Relaxed point defects in Si2CuP3 (Cc)

Each is one defect in a periodic cell, named by the atoms that it adds and removes. Nearby atoms may have rearranged, and its site needn't be the most stable one. Unless it was free, the lattice is the bulk crystal's, which may come from another functional.

Cu in place of one P atom (Cu9P23Si16, charge +2), loosely relaxed in r2SCAN:
48
Lattice="-5.2895 -5.5522 6.0291 5.2895 -5.5522 -6.0291 7.4758 -5.5522 6.0533" pbc="T T T"
P 7.423 -8.342 -2.974
P 4.255 -6.48 -2.99
Si 3.234 -8.375 -2.251
Cu 6.381 -6.496 -2.252
Si 3.161 -4.62 -2.248
P 0.007 -10.173 -0.002
P 6.397 -10.186 0.034
P 6.342 -6.451 0.009
P 3.29 -4.602 0.037
P 0.039 -2.695 0.015
P 9.508 -8.389 0.082
P 3.172 -8.287 0.05
Cu 2.135 -10.158 0.748
Si 2.07 -6.391 0.733
Si 5.361 -8.298 0.757
Cu 5.408 -4.595 0.803
Si 2.21 -2.737 0.752
Cu 8.485 -10.223 0.906
P 5.312 -12.063 3.05
P 2.111 -10.213 3.01
P -1.024 -8.33 2.981
P 2.195 -6.463 3.029
P 5.292 -4.669 3.041
P 5.337 -8.349 3.059
P -1.062 -4.699 3.064
P 8.511 -10.2 3.164
Cu 7.466 -12.084 3.518
Si 4.2 -10.195 3.735
Si 1.145 -8.345 3.728
Si 4.28 -13.956 3.812
Si 7.5 -8.33 3.793
Cu -2.099 -6.544 3.783
Cu 4.305 -6.52 3.821
Si 1.041 -4.645 3.775
Cu 7.433 -11.905 5.931
P 4.311 -10.256 6.019
P 1.122 -8.317 6.038
P -2.114 -6.449 6.039
P 4.255 -6.465 6.068
Si 6.439 -13.817 6.71
Si 3.139 -12.064 6.777
Si 3.298 -8.326 6.773
Si -0.024 -6.491 6.774
Si 6.344 -6.431 6.811
Cu 6.298 -9.878 6.934
P 3.262 -12.032 9.067
P 3.256 -8.397 9.095
Si 2.091 -10.219 9.803

Cu in place of one P atom (Cu9P23Si16, charge -2), loosely relaxed in r2SCAN:
48
Lattice="-5.2895 -5.5522 6.0291 5.2895 -5.5522 -6.0291 7.4758 -5.5522 6.0533" pbc="T T T"
P 4.247 -6.454 -3.01
Cu 6.391 -6.494 -2.282
Si 3.076 -4.635 -2.26
Si 3.188 -8.328 -2.25
P 0.013 -10.166 -0.009
P 6.376 -10.206 0.013
P 3.188 -8.273 0.02
P 6.409 -6.468 -0.013
P 3.192 -4.634 0.018
P 9.54 -8.348 0.065
Cu 2.149 -10.143 0.715
Si 5.395 -8.266 0.725
Si 2.006 -6.463 0.744
Cu 5.342 -4.597 0.731
Cu 8.478 -10.148 0.809
Si 2.155 -2.751 0.754
P 5.367 -12.054 2.954
P 2.203 -10.22 2.978
P 5.331 -8.361 2.986
P 2.154 -6.487 3.019
P 5.31 -4.642 3.007
P 2.129 -2.817 3.047
P 8.517 -13.857 3.091
P 8.467 -10.174 3.056
P -1.022 -8.383 3.052
P -1.143 -4.659 3.092
Si 4.333 -13.904 3.784
Cu 7.459 -12.04 3.82
Si 4.317 -10.218 3.795
Si 1.185 -8.424 3.755
Si 7.462 -8.327 3.779
Cu -2.124 -6.57 3.784
Cu 4.3 -6.512 3.793
Si 0.984 -4.658 3.767
Cu 4.286 -10.226 5.984
P 1.195 -8.339 6.031
P -2.124 -6.497 6.035
P 7.371 -11.99 6.077
P 7.44 -8.24 6.082
P 4.211 -6.414 6.072
Si -0.017 -6.56 6.74
Si 6.416 -13.867 6.8
Si 3.235 -11.966 6.792
Si 3.441 -8.385 6.784
Si 6.275 -6.406 6.787
Cu 6.656 -10.082 6.972
P 3.222 -12.06 9.077
Si 2.108 -10.177 9.785

Cu in place of one P atom (Cu9P23Si16, charge -4), loosely relaxed in r2SCAN:
48
Lattice="-5.2895 -5.5522 6.0291 5.2895 -5.5522 -6.0291 7.4758 -5.5522 6.0533" pbc="T T T"
P 7.428 -8.363 -2.966
P 4.307 -6.426 -3.02
Si 3.136 -4.579 -2.3
Si 3.295 -8.326 -2.24
Cu 6.458 -6.44 -2.248
P 0.037 -10.113 -0.013
P 9.492 -8.269 0.042
P 3.334 -8.226 0.013
P 6.343 -6.193 0.021
P 3.183 -4.609 -0.018
P 0.02 -2.71 0.003
P 6.354 -10.348 0.063
Si 5.564 -8.243 0.632
Cu 2.194 -10.049 0.686
Si 2.069 -6.448 0.719
Si 2.179 -2.713 0.728
Cu 8.527 -10.187 0.757
Cu 5.158 -4.558 0.919
P 2.176 -10.138 2.927
P 5.323 -11.977 3.005
P 8.523 -10.175 3.027
P -1.021 -8.332 2.973
P 5.395 -8.326 2.981
P 2.169 -6.516 2.989
P -1.015 -4.627 3.034
P 8.634 -13.853 3.058
P 5.314 -4.586 3.123
Si 7.535 -8.317 3.745
Si 4.314 -13.833 3.792
Cu 7.473 -12.047 3.773
Si 4.22 -10.151 3.761
Cu -2.095 -6.505 3.754
Cu 4.323 -6.513 3.764
Si 1.056 -4.709 3.829
Si 1.126 -8.39 3.869
P 7.458 -12.031 6.046
P 4.41 -10.13 6.05
Cu 1.173 -8.363 6.036
P -2.16 -6.429 6.034
P 4.298 -6.495 6.056
Si 3.139 -11.886 6.737
Si -0.06 -6.743 6.736
Si 6.387 -13.826 6.772
Cu 6.52 -10.138 6.822
Si 3.21 -8.315 6.785
Si 6.366 -6.418 6.773
P 3.249 -11.951 9.038
Si 2.129 -10.087 9.806

Cu in place of one P atom (Cu9P23Si16, charge +1, atomic moments summing to 0.6 μB), loosely relaxed in r2SCAN:
48
Lattice="-5.2895 -5.5522 6.0291 5.2895 -5.5522 -6.0291 7.4758 -5.5522 6.0533" pbc="T T T"
P 4.266 -6.472 -2.997
Si 3.164 -4.607 -2.256
Si 3.235 -8.35 -2.243
Cu 6.391 -6.504 -2.245
P 0.012 -10.193 0.003
P 6.38 -10.186 0.045
P 3.155 -8.236 0.043
P 6.347 -6.467 0.016
P 3.321 -4.579 0.02
P 0.045 -2.709 0.017
P 9.498 -8.406 0.076
Cu 2.147 -10.12 0.746
Si 2.03 -6.324 0.7
Si 2.222 -2.737 0.748
Si 5.342 -8.294 0.765
Cu 8.481 -10.242 0.882
P 2.111 -10.204 3.007
P -1.022 -8.33 2.975
P 2.188 -6.454 3.006
P 5.307 -4.668 3.034
P 5.312 -12.067 3.06
P 8.52 -10.202 3.143
P 5.334 -8.364 3.064
P -1.071 -4.679 3.074
P 2.134 -2.801 3.052
Cu 7.467 -12.08 3.522
Si 1.148 -8.338 3.724
Si 4.284 -13.964 3.807
Si 4.187 -10.204 3.753
Si 7.503 -8.344 3.793
Cu -2.09 -6.547 3.794
Cu 4.3 -6.523 3.806
Si 1.029 -4.65 3.786
Cu 7.4 -11.92 5.948
P 4.316 -10.275 6.03
P 1.132 -8.308 6.034
P -2.116 -6.435 6.049
P 4.264 -6.483 6.06
Si 6.437 -13.84 6.698
Si 3.134 -12.083 6.792
Cu 0.134 -10.135 6.825
Si 3.307 -8.335 6.781
Si -0.032 -6.494 6.78
Si 6.347 -6.446 6.809
Cu 6.31 -9.891 6.94
P 3.267 -12.04 9.076
P 3.254 -8.397 9.107
Si 2.091 -10.225 9.819

Cu in place of one P atom (Cu9P23Si16, charge -1, atomic moments summing to 0.6 μB), loosely relaxed in r2SCAN:
48
Lattice="-5.2895 -5.5522 6.0291 5.2895 -5.5522 -6.0291 7.4758 -5.5522 6.0533" pbc="T T T"
P 4.243 -6.458 -3.003
Si 3.19 -8.335 -2.259
Cu 6.377 -6.501 -2.265
Si 3.077 -4.635 -2.257
P 0.035 -10.175 -0.003
P 6.377 -10.2 0.01
P 3.172 -8.284 0.03
P 6.411 -6.468 0.001
P 3.202 -4.639 0.019
P 9.55 -8.373 0.06
Cu 2.167 -10.172 0.741
Si 5.383 -8.275 0.72
Si 2.009 -6.46 0.748
Cu 5.354 -4.601 0.735
Cu 8.464 -10.141 0.828
Si 2.153 -2.762 0.755
P 5.349 -12.04 2.988
P 2.173 -10.225 3.009
P -1.033 -8.378 3.046
P 5.318 -8.342 3
P 2.152 -6.474 3.025
P 5.317 -4.642 3.003
P 8.527 -13.862 3.056
P 8.463 -10.184 3.066
P -1.143 -4.67 3.079
P 2.134 -2.808 3.052
Si 4.335 -13.913 3.787
Cu 7.457 -12.055 3.808
Si 4.273 -10.195 3.778
Si 1.164 -8.396 3.755
Si 7.462 -8.329 3.771
Cu -2.125 -6.565 3.79
Cu 4.295 -6.493 3.793
Si 0.982 -4.644 3.761
Cu 4.304 -10.222 6.005
P 1.19 -8.333 6.033
P -2.115 -6.504 6.043
P 7.378 -12.009 6.061
P 7.434 -8.246 6.074
P 4.224 -6.372 6.065
Si 3.446 -8.333 6.739
Si 6.424 -13.881 6.796
Si 3.25 -12.007 6.767
Si -0.006 -6.544 6.753
Si 6.287 -6.406 6.79
Cu 6.657 -10.105 6.955
P 3.233 -12.054 9.066
Si 2.119 -10.175 9.778

Cu in place of one Si atom (Cu9P24Si15, charge -3), relaxed in r2SCAN:
48
Lattice="-5.2895 -5.5522 6.0291 5.2895 -5.5522 -6.0291 7.4758 -5.5522 6.0533" pbc="T T T"
P 7.421 -8.331 -2.992
P 4.264 -6.444 -2.999
Si 3.265 -8.344 -2.25
Si 3.096 -4.556 -2.327
Cu 6.403 -6.488 -2.247
P 0.025 -10.18 0.016
P 6.396 -10.216 -0.008
P 3.203 -8.294 0.039
P -0.02 -6.485 0.023
P 6.338 -6.461 0.017
P 3.213 -4.637 -0.031
P 0.01 -2.75 0.015
Si 2.202 -2.755 0.738
Cu 2.189 -10.178 0.756
Cu 8.527 -10.147 0.773
Si 5.382 -8.326 0.757
Si 2.062 -6.44 0.807
Cu 5.332 -4.588 0.801
P 2.096 -10.165 3.02
P 8.471 -10.204 3.039
P -1.029 -8.346 3.017
P 2.163 -6.496 3.028
P -1.054 -4.641 3.026
P 8.568 -13.912 3.084
P 5.37 -12.015 3.054
P 5.318 -8.384 3.064
P 5.298 -4.634 3.064
Si 4.104 -10.23 3.747
Si 1.066 -4.683 3.709
Si 4.307 -13.884 3.759
Cu 7.492 -12.085 3.815
Si 7.491 -8.356 3.765
Cu 1.105 -8.317 3.793
Cu -2.115 -6.51 3.752
Cu 4.303 -6.511 3.79
P 4.272 -13.842 6.049
P -2.076 -6.491 6.022
P 4.281 -10.176 6.051
P 1.124 -8.311 6.055
P 4.262 -6.485 6.064
Si 3.128 -12.006 6.789
Cu 6.425 -10.151 6.812
Si 3.216 -8.302 6.817
Si 0.011 -6.543 6.801
Si 6.338 -6.466 6.806
Si 6.432 -13.861 6.851
P 3.229 -12.01 9.074
Si 2.079 -10.171 9.828

Cu in place of one Si atom (Cu9P24Si15, charge -2, atomic moments summing to 0.6 μB), relaxed in r2SCAN:
48
Lattice="-5.2895 -5.5522 6.0291 5.2895 -5.5522 -6.0291 7.4758 -5.5522 6.0533" pbc="T T T"
P 7.422 -8.337 -2.985
P 4.257 -6.45 -2.987
Si 3.257 -8.352 -2.251
Si 3.092 -4.562 -2.32
Cu 6.404 -6.491 -2.247
P 0.007 -10.175 0.027
P 6.402 -10.216 -0.013
P 6.34 -6.453 0.016
P 3.212 -4.636 -0.02
P 0.002 -2.746 0.018
P 3.193 -8.291 0.054
Si 5.381 -8.33 0.745
Si 2.188 -2.761 0.744
Cu 2.167 -10.182 0.766
Cu 8.526 -10.148 0.779
Si 2.055 -6.436 0.811
Cu 5.335 -4.591 0.801
P 5.386 -12.032 3.038
P 8.469 -10.208 3.042
P 5.326 -8.364 3.049
P -1.043 -8.342 3.029
P 2.163 -6.492 3.037
P -1.061 -4.645 3.021
P 8.566 -13.902 3.072
P 2.099 -10.18 3.057
P 5.307 -4.637 3.06
Si 4.151 -10.229 3.724
Si 1.061 -4.683 3.71
Si 4.31 -13.886 3.761
Cu 7.494 -12.084 3.819
Si 7.495 -8.358 3.768
Cu 1.105 -8.325 3.774
Cu -2.117 -6.497 3.764
Cu 4.303 -6.5 3.788
P 4.29 -10.179 6.032
P 1.129 -8.331 6.042
P -2.089 -6.484 6.044
P 4.27 -13.846 6.052
P 7.452 -12.032 6.076
P 4.259 -6.473 6.057
Si 3.138 -12.003 6.784
Cu 6.424 -10.152 6.808
Si 3.231 -8.306 6.799
Si 0.018 -6.542 6.783
Si 6.332 -6.467 6.812
Si 6.426 -13.849 6.854
P 3.229 -12.012 9.078
Si 2.095 -10.163 9.816

Si in place of one Cu atom (Cu7P24Si17, charge +3), loosely relaxed in r2SCAN:
48
Lattice="-5.2895 -5.5522 6.0291 5.2895 -5.5522 -6.0291 7.4758 -5.5522 6.0533" pbc="T T T"
P 7.449 -8.348 -2.959
P 4.252 -6.472 -2.975
Si 3.216 -8.385 -2.323
Cu 6.383 -6.514 -2.263
Si 3.079 -4.638 -2.263
P 6.438 -10.185 0.015
P 3.2 -8.286 0.033
P 6.348 -6.46 -0.003
P 3.238 -4.638 0.017
P -0.013 -2.776 0.021
Si 2.138 -10.188 0.829
Cu 8.557 -10.148 0.787
Si 5.427 -8.323 0.78
Si 1.994 -6.418 0.789
Cu 5.357 -4.6 0.794
Si 2.122 -2.806 0.8
P 5.38 -12.043 3.03
P 8.494 -10.201 3.032
P 2.18 -6.438 3.043
P -1.068 -4.656 3.006
P 5.326 -4.658 3.049
P 2.111 -10.198 3.068
P -1.073 -8.334 3.07
P 5.347 -8.331 3.057
Si 4.347 -13.917 3.778
Cu 7.494 -12.062 3.79
Si 4.274 -10.195 3.756
Si 7.524 -8.36 3.776
Si 1.09 -8.275 3.757
Cu -2.108 -6.478 3.789
Cu 4.297 -6.511 3.788
Si 1 -4.619 3.775
P 7.432 -11.989 6.034
P 4.274 -10.191 6.03
P 1.089 -8.32 6.045
P -2.115 -6.489 6.033
P 4.267 -6.45 6.035
P 7.459 -15.736 6.07
P 4.299 -13.868 6.065
Si 6.445 -13.78 6.838
Si 3.141 -12.037 6.78
Cu 6.392 -10.15 6.807
Si 3.277 -8.291 6.77
Si 6.316 -6.539 6.842
Si 0.016 -6.447 6.797
P 3.261 -12.034 9.062
P 3.238 -8.335 9.072
Si 2.13 -10.185 9.75

P in place of one Si atom (Cu16P49Si31, charge +1), relaxed in r2SCAN:
96
Lattice="12.7652 0 0.0242 -4.1963 0 12.0703 6.3826 -11.1045 0.0121" pbc="T T T"
P 6.403 -10.219 0.012
P 12.786 -10.194 0.029
P 6.378 -6.478 0.017
P 3.233 -4.65 0.013
P 9.594 -4.666 0.039
P 6.372 -2.741 0.042
P 3.149 -0.919 0.007
P 9.533 -0.948 0.019
P 9.555 -8.287 0.05
P 15.971 -8.292 0.059
P 12.761 -2.758 0.057
Cu 14.908 -10.155 0.792
Cu 8.52 -10.135 0.783
Si 5.389 -8.347 0.775
Si 11.771 -8.309 0.79
P 8.429 -6.473 0.757
Si 14.818 -6.466 0.777
Cu 5.358 -4.615 0.785
Cu 11.7 -4.615 0.797
Si 2.189 -2.773 0.762
Si 8.545 -2.772 0.789
Si 5.228 -0.908 0.757
Si 11.611 -0.93 0.773
P 8.492 -10.196 3.034
P 14.872 -10.178 3.048
P 8.561 -6.472 3.034
P 5.294 -4.629 3.035
P 5.36 -0.906 3.039
P 5.332 -8.363 3.061
P 11.721 -8.362 3.076
P 14.939 -6.458 3.058
P 11.683 -4.621 3.051
P 2.144 -2.81 3.054
P 8.526 -2.799 3.073
P 11.742 -0.908 3.054
Si 10.57 -10.191 3.783
Si 16.946 -10.195 3.797
Si 7.516 -8.364 3.778
Si 13.908 -8.335 3.802
Cu 4.285 -6.509 3.798
Cu 10.657 -6.505 3.798
Si 7.374 -4.625 3.764
Si 13.764 -4.636 3.789
Si 4.329 -2.781 3.784
Si 10.713 -2.782 3.803
Cu 1.088 -0.961 3.796
Cu 7.471 -0.948 3.807
P 4.248 -6.479 6.047
P 1.123 -4.646 6.047
P 1.053 -0.924 6.049
P 4.305 -10.203 6.055
P 10.695 -10.202 6.065
P 7.476 -8.295 6.072
P 13.857 -8.297 6.093
P 10.629 -6.476 6.053
P 7.508 -4.654 6.052
P 4.283 -2.746 6.075
P 10.663 -2.749 6.094
P 7.436 -0.928 6.059
Cu 12.807 -10.153 6.833
Cu 6.419 -10.147 6.825
Si 3.277 -8.322 6.79
Si 9.663 -8.323 6.804
Si 6.328 -6.468 6.786
Si 12.713 -6.465 6.8
Cu 3.234 -4.602 6.813
Cu 9.616 -4.605 6.831
Si 0.085 -2.769 6.793
Si 6.47 -2.776 6.8
Si 3.135 -0.914 6.79
Si 9.515 -0.92 6.803
P 6.383 -10.17 9.085
P 12.769 -10.182 9.085
P 3.222 -8.359 9.084
P 9.62 -8.355 9.099
P 6.455 -6.456 9.073
P 12.84 -6.458 9.092
P 3.191 -4.619 9.064
P 9.583 -4.628 9.082
P 0.042 -2.803 9.086
P 6.423 -2.811 9.1
P 3.26 -0.903 9.075
P 9.641 -0.912 9.089
Si 8.47 -10.18 9.813
Si 14.849 -10.194 9.822
Si 5.404 -8.32 9.801
Si 11.807 -8.335 9.833
Cu 2.192 -6.496 9.844
Cu 8.566 -6.506 9.842
Si 5.269 -4.645 9.797
Si 11.665 -4.633 9.822
Si 2.226 -2.776 9.819
Si 8.608 -2.789 9.833
Cu -1.009 -0.952 9.826
Cu 5.374 -0.956 9.838
P 8.542 -6.478 12.092

Si in place of one P atom (Cu16P47Si33, charge -1), relaxed in r2SCAN:
96
Lattice="12.7652 0 0.0242 -4.1963 0 12.0703 6.3826 -11.1045 0.0121" pbc="T T T"
P 6.416 -10.197 0.014
P 12.792 -10.201 0.039
P 9.576 -8.29 0.048
P 6.351 -6.479 0.012
P 12.732 -6.482 0.029
P 3.217 -4.652 0.013
P 9.601 -4.637 0.019
P 6.384 -2.742 0.042
P 3.16 -0.943 0.005
P 9.543 -0.929 0.023
P 15.963 -8.303 0.061
P 12.77 -2.745 0.051
Cu 8.539 -10.159 0.768
Cu 14.91 -10.157 0.805
Si 5.378 -8.321 0.763
Si 11.76 -8.323 0.781
Si 8.431 -6.455 0.76
Si 14.812 -6.474 0.772
Cu 5.335 -4.602 0.78
Cu 11.716 -4.6 0.79
Si 2.19 -2.776 0.764
Si 8.57 -2.768 0.777
Si 5.234 -0.919 0.76
Si 11.626 -0.913 0.763
P 8.497 -10.171 3.012
P 5.34 -8.356 3.042
P 8.556 -6.466 3.03
P 5.304 -4.626 3.035
P 11.679 -4.623 3.044
P 5.358 -0.9 3.043
P 11.748 -0.901 3.047
P 14.875 -10.178 3.059
P 11.721 -8.362 3.074
P 14.935 -6.458 3.056
P 2.143 -2.811 3.057
P 8.529 -2.812 3.068
Si 10.559 -10.185 3.791
Si 16.961 -10.178 3.793
Si 7.516 -8.335 3.806
Si 13.906 -8.334 3.807
Cu 4.283 -6.506 3.804
Cu 10.669 -6.506 3.814
Si 7.386 -4.648 3.781
Si 13.758 -4.638 3.79
Si 4.333 -2.784 3.78
Si 10.717 -2.777 3.796
Cu 7.475 -0.956 3.801
Cu 1.102 -0.943 3.784
P 1.121 -4.647 6.049
P 1.059 -0.938 6.039
P 4.314 -10.204 6.057
P 10.722 -10.195 6.075
Si 7.433 -8.379 6.12
P 13.87 -8.298 6.099
P 4.237 -6.451 6.062
P 10.65 -6.488 6.072
P 7.499 -4.65 6.068
P 4.283 -2.736 6.075
P 10.669 -2.744 6.087
P 7.436 -0.932 6.054
Cu 12.838 -10.156 6.841
Si 3.295 -8.311 6.792
Si 9.649 -8.324 6.814
Si 6.331 -6.48 6.799
Si 12.722 -6.466 6.803
Cu 3.221 -4.579 6.819
Cu 9.622 -4.606 6.824
Si 0.092 -2.774 6.786
Si 6.473 -2.773 6.794
Si 3.142 -0.9 6.782
Si 9.514 -0.914 6.788
Cu 6.391 -10.233 6.869
P 6.39 -10.181 9.113
P 12.78 -10.175 9.091
P 3.239 -8.358 9.089
P 9.64 -8.354 9.111
P 12.838 -6.459 9.09
P 6.443 -6.436 9.086
P 3.196 -4.615 9.07
P 9.582 -4.624 9.079
P 0.044 -2.815 9.08
P 6.43 -2.802 9.092
P 3.261 -0.898 9.072
P 9.647 -0.909 9.075
Si 8.48 -10.175 9.824
Si 14.862 -10.189 9.824
Si 5.425 -8.322 9.826
Si 11.808 -8.334 9.844
Cu 2.187 -6.503 9.83
Cu 8.566 -6.505 9.845
Si 5.277 -4.623 9.813
Si 11.661 -4.64 9.821
Si 2.229 -2.774 9.817
Si 8.614 -2.779 9.827
Cu -1.009 -0.966 9.828
Cu 5.377 -0.951 9.839
